Relaxed point defects in Sr2TmTaO6 (P21/c)

Each is one defect in a periodic cell, named by the atoms that it adds and removes. Nearby atoms may have rearranged, and its site needn't be the most stable one. Unless it was free, the lattice is the bulk crystal's, which may come from another functional.

O in place of one Tm atom (O49Sr16Ta8Tm7, charge -2, atomic moments summing to 0.9 μB), loosely relaxed in r2SCAN:
80
Lattice="-11.5602 0 -0.0026 -5.7602 5.832 8.1925 5.7602 5.832 -8.1925" pbc="T T T"
Sr -3.069 5.585 -6.24
Sr 2.862 5.679 -6.19
O -0.451 5.94 -6.054
O -6.327 5.969 -5.884
O -4.625 4.25 -4.462
O 1.165 4.25 -4.41
O -4.198 7.004 -4.402
O 1.587 7.001 -4.426
Tm -2.917 2.942 -4.131
Ta -5.805 5.845 -4.059
Ta -0.015 5.851 -4.109
Tm -8.658 8.743 -4.096
O -1.588 4.662 -3.848
O -1.137 7.466 -3.758
O -7.335 4.603 -3.685
O -6.975 7.408 -3.627
O 0.369 5.687 -2.155
Sr -5.842 3.115 -2.06
O -5.27 5.686 -2.119
Sr -8.677 6.008 -2.061
Sr -2.832 5.959 -2.125
Sr -5.832 8.991 -2.077
O -9.078 2.77 -1.958
O -3.344 2.949 -1.962
Sr 0.016 3.014 -2.05
O -9.118 8.64 -1.967
O -3.335 8.57 -1.91
Sr -0.006 9.16 -1.941
O -1.344 1.905 -0.374
O -7.526 4.549 -0.392
O -6.999 7.587 -0.362
O -7.443 10.322 -0.361
O -1.971 10.426 -0.438
O -7.018 1.783 -0.29
O -1.264 7.697 -0.267
O -1.829 4.66 -0.231
Ta -8.653 2.911 0.008
Ta -2.881 2.955 -0.002
Tm -5.818 5.788 0.001
Tm -0.007 5.848 0.006
Ta -3.009 8.582 0.043
Ta -8.63 8.714 -0.023
O -4.02 1.317 0.287
O -10.266 4.09 0.258
O -9.762 7.087 0.256
O -10.083 9.889 0.305
O -4.492 9.865 0.295
O -0.77 10.617 0.258
O -9.684 1.354 0.352
O -4.52 4.08 0.382
O -4.028 7.045 0.425
Sr -11.505 2.434 1.763
O -8.204 8.79 1.932
O -2.466 8.94 1.912
O -2.431 2.994 1.953
O -8.202 3.122 1.951
Sr -11.536 8.731 1.951
Sr -5.74 2.714 2.053
Sr -8.743 5.647 2.063
Sr -2.89 5.56 2.111
O -6.285 5.969 2.116
Sr -5.769 8.559 2.094
O -11.956 6.036 2.151
O -10.439 4.214 3.735
O -4.601 4.244 3.701
O -4.22 7.058 3.675
O -9.938 7.001 3.836
Tm -8.677 2.931 4.088
Ta -11.55 5.842 4.091
Ta -5.769 5.841 4.072
Tm -14.424 8.736 4.096
O -13.154 4.692 4.434
O -7.382 4.683 4.405
O -12.698 7.44 4.42
O -6.93 7.475 4.392
O -5.338 5.763 5.913
O -11.051 5.736 6.029
Sr -8.524 6.225 6.095
Sr -14.554 5.981 6.328
Tm -11.523 5.841 8.169
